Relaxed crystal structures

ThPS (P4/nmm), relaxed in r2SCAN+rVV10:
{"group": "P4/nmm", "origin": 2, "cell": {"a": 3.957, "c": 8.195}, "sites": [["P", "2a", 0.75, 0.25, 0], ["Th", "2c", 0.25, 0.25, 0.267], ["S", "2c", 0.25, 0.25, 0.6314]]}

WB2PS3 (P-3m1), relaxed in r2SCAN+rVV10:
{"group": "P-3m1", "cell": {"a": 3.153, "c": 24.44}, "sites": [["B", "2c", 0, 0, 0.0361], ["P", "2d", "1/3", "2/3", 0.0628], ["B", "2d", "1/3", "2/3", 0.1418], ["S", "2d", "2/3", "1/3", 0.175], ["S", "2d", "1/3", "2/3", 0.3078], ["W", "2d", "2/3", "1/3", 0.372], ["S", "2d", "1/3", "2/3", 0.4361]]}

WB2PS3 (P-3m1), relaxed in r2SCAN+rVV10:
{"group": "P-3m1", "cell": {"a": 3.133, "c": 24.935}, "sites": [["B", "2c", 0, 0, 0.034], ["S", "2d", "1/3", "2/3", 0.0667], ["S", "2d", "2/3", "1/3", 0.1969], ["W", "2d", "1/3", "2/3", 0.2603], ["P", "2d", "2/3", "1/3", 0.3223], ["B", "2d", "2/3", "1/3", 0.3992], ["S", "2d", "1/3", "2/3", 0.4322]]}

WBPS2 (P-3m1), relaxed in r2SCAN+rVV10:
{"group": "P-3m1", "cell": {"a": 3.165, "c": 18.166}, "sites": [["S", "2d", "2/3", "1/3", 0.0857], ["W", "2d", "1/3", "2/3", 0.1721], ["P", "2d", "2/3", "1/3", 0.2565], ["B", "2d", "2/3", "1/3", 0.3622], ["S", "2d", "1/3", "2/3", 0.4072]]}

HfSiPS2 (P-3m1), relaxed in r2SCAN+rVV10:
{"group": "P-3m1", "cell": {"a": 3.587, "c": 19.269}, "sites": [["Si", "2c", 0, 0, 0.0605], ["P", "2d", "1/3", "2/3", 0.1104], ["S", "2d", "2/3", "1/3", 0.2709], ["Hf", "2c", 0, 0, 0.3467], ["S", "2d", "1/3", "2/3", 0.4223]]}

Sc2BPS6 (R3), relaxed in r2SCAN+rVV10:
{"group": "R3", "cell": {"a": 6.095, "c": 18.663}, "sites": [["Sc", "3a", 0, 0, 0.3329], ["Sc", "3a", 0, 0, 0.6666], ["P", "3a", 0, 0, 0.0531], ["B", "3a", 0, 0, 0.9504], ["S", "9b", 0.3214, -0.001, 0.0898], ["S", "9b", 0.6953, 1.0008, 0.9247]]}

CuHf2PS6 (R3), relaxed in r2SCAN+rVV10:
{"group": "R3", "cell": {"a": 6.293, "c": 18.131}, "sites": [["Hf", "3a", 0, 0, 0.3341], ["Hf", "3a", 0, 0, 0.6666], ["P", "3a", 0, 0, 0.0449], ["Cu", "3a", 0, 0, 0.9221], ["S", "9b", 0.3217, 0.0011, 0.0897], ["S", "9b", 0.642, -0.0006, 0.9235]]}

Sc2BPS6 (P-3), relaxed in r2SCAN+rVV10:
{"group": "P-3", "cell": {"a": 6.096, "c": 12.456}, "sites": [["Sc", "2c", 0, 0, 0.2367], ["Sc", "2d", "2/3", "1/3", 0.2372], ["P", "2d", "1/3", "2/3", 0.3174], ["B", "2d", "1/3", "2/3", 0.1636], ["S", "6g", 0.6556, 0.6674, 0.3725], ["S", "6g", 0.0283, 0.6665, 0.1253]]}

WB2PSe3 (P-3m1), relaxed in r2SCAN+rVV10:
{"group": "P-3m1", "cell": {"a": 3.262, "c": 25.45}, "sites": [["B", "2c", 0, 0, 0.0346], ["P", "2d", "1/3", "2/3", 0.0597], ["B", "2d", "1/3", "2/3", 0.1353], ["Se", "2d", "2/3", "1/3", 0.1713], ["Se", "2d", "1/3", "2/3", 0.3041], ["W", "2d", "2/3", "1/3", 0.3701], ["Se", "2d", "1/3", "2/3", 0.4361]]}

Hf2PTe2 (R-3m), relaxed in r2SCAN+rVV10:
{"group": "R-3m", "cell": {"a": 3.805, "c": 29.564}, "sites": [["P", "3a", 0, 0, 0], ["Hf", "6c", 0, 0, 0.3814], ["Te", "6c", 0, 0, 0.2228]]}
